Relaxed structures from a DFT study of SiMe3(NMe2) adsorbed on bare RuO2(110)

They can include metastable forms and reference structures, such as a clean host or a free molecule. Learned potentials proposed many of the starting structures, and made any amorphous part.

A slab (C5H15NO72Ru36Si, net moment 7.6 μB), relaxed in vdW-DF2 with the first 36 atoms held:
130
Lattice="11.6063 0 0 -4.2956 10.7821 0 0 0 30.942" pbc="T T F"
O 0 0 5.157
O 8.956 1.797 5.157
O 6.306 3.593 5.157
O 3.655 5.391 5.157
O 1.006 7.188 5.157
O -1.644 8.985 5.157
O 2.441 0.748 6.425
Ru 4.477 0.898 6.425
Ru 10.28 0.898 6.425
O 6.514 1.049 6.425
O -0.208 2.545 6.425
Ru 1.828 2.695 6.425
Ru 7.63 2.695 6.425
O 3.865 2.846 6.425
O 8.747 4.342 6.425
Ru -0.822 4.493 6.425
Ru 4.981 4.493 6.425
O 1.214 4.642 6.425
O 6.097 6.139 6.425
Ru 2.331 6.29 6.425
Ru 8.134 6.29 6.425
O -1.436 6.44 6.425
O 3.447 7.936 6.425
Ru -0.32 8.086 6.425
Ru 5.483 8.086 6.425
O 7.519 8.237 6.425
O 0.797 9.732 6.425
Ru -2.969 9.883 6.425
Ru 2.833 9.883 6.425
O 4.869 10.034 6.425
O 0 0 7.691
O 8.956 1.797 7.691
O 6.306 3.593 7.691
O 3.655 5.391 7.691
O 1.006 7.188 7.691
O -1.644 8.985 7.691
O 4.478 0.896 8.368
O 1.825 2.696 8.365
O -0.821 4.494 8.368
O 8.138 6.289 8.366
O 5.484 8.089 8.367
O 2.833 9.884 8.378
Ru 3.152 1.796 9.608
Ru 0.504 3.594 9.619
Ru -2.148 5.392 9.621
Ru 6.812 7.188 9.607
Ru 4.14 8.998 9.637
Ru 1.525 10.771 9.641
Ru 0 0 9.696
O 2.035 0.144 9.674
O 6.924 1.648 9.676
Ru 8.955 1.799 9.698
O -0.617 1.943 9.672
O 4.273 3.447 9.666
Ru 6.305 3.594 9.699
O 8.337 3.742 9.671
O 1.625 5.244 9.675
Ru 3.658 5.391 9.698
O 5.691 5.538 9.664
O -1.03 7.044 9.679
Ru 1.006 7.189 9.697
O 3.037 7.339 9.676
O 7.931 8.839 9.675
Ru -1.643 8.985 9.711
O 0.393 9.131 9.682
O 5.272 10.638 9.677
O 4.481 0.895 10.863
O 1.826 2.69 10.886
O -0.821 4.495 10.881
O 8.135 6.286 10.888
O 5.481 8.091 10.854
O 2.828 9.879 10.953
O 11.596 0.014 11.684
O 8.952 1.806 11.673
O 6.303 3.599 11.68
O 3.665 5.386 11.675
O 1.021 7.182 11.684
O -1.641 8.988 11.701
Ru 4.47 0.9 12.769
Ru 1.824 2.691 12.81
Ru -0.822 4.495 12.799
Ru 8.136 6.296 12.813
Ru 5.488 8.087 12.758
O 7.511 8.234 12.916
O 2.45 0.753 12.961
Ru 10.265 0.903 13.028
O 6.472 1.048 12.951
O -0.197 2.573 12.977
Ru 7.623 2.699 13.014
O 3.843 2.817 12.974
O 8.769 4.366 12.974
Ru 4.983 4.494 13.045
O 1.198 4.614 12.972
O 6.113 6.175 12.968
Ru 2.353 6.276 13.029
O -1.438 6.43 12.953
O 3.489 7.939 12.972
Ru -0.288 8.068 12.986
O 0.773 9.755 12.96
Ru -3 9.902 12.987
Ru 2.826 9.879 13.012
O 4.873 9.997 12.951
O 11.577 0.015 14.144
O 1.045 7.178 14.119
O 8.937 1.777 14.156
O 6.307 3.608 14.161
O 3.656 5.376 14.185
O -1.66 8.96 14.369
N 2.858 9.936 14.97
H 4.175 8.332 15.34
H 0.944 10.757 15.306
H 8.287 6.513 15.44
H 6.594 1.038 15.743
H 7.199 7.898 15.692
H 4.832 9.943 15.72
C 1.946 10.78 15.745
C 3.931 9.315 15.753
C 8.113 7.417 16.048
Si -2.004 8.596 15.984
H -0.306 6.781 16.337
H -3.259 10.714 16.399
H 0.387 8.354 16.698
H 2.741 0.112 16.84
C -0.521 7.753 16.786
H 3.628 9.188 16.794
H 1.878 10.432 16.779
C -2.41 10.211 16.868
H 7.933 7.061 17.067
H -0.725 7.602 17.851
H -2.654 10.029 17.92
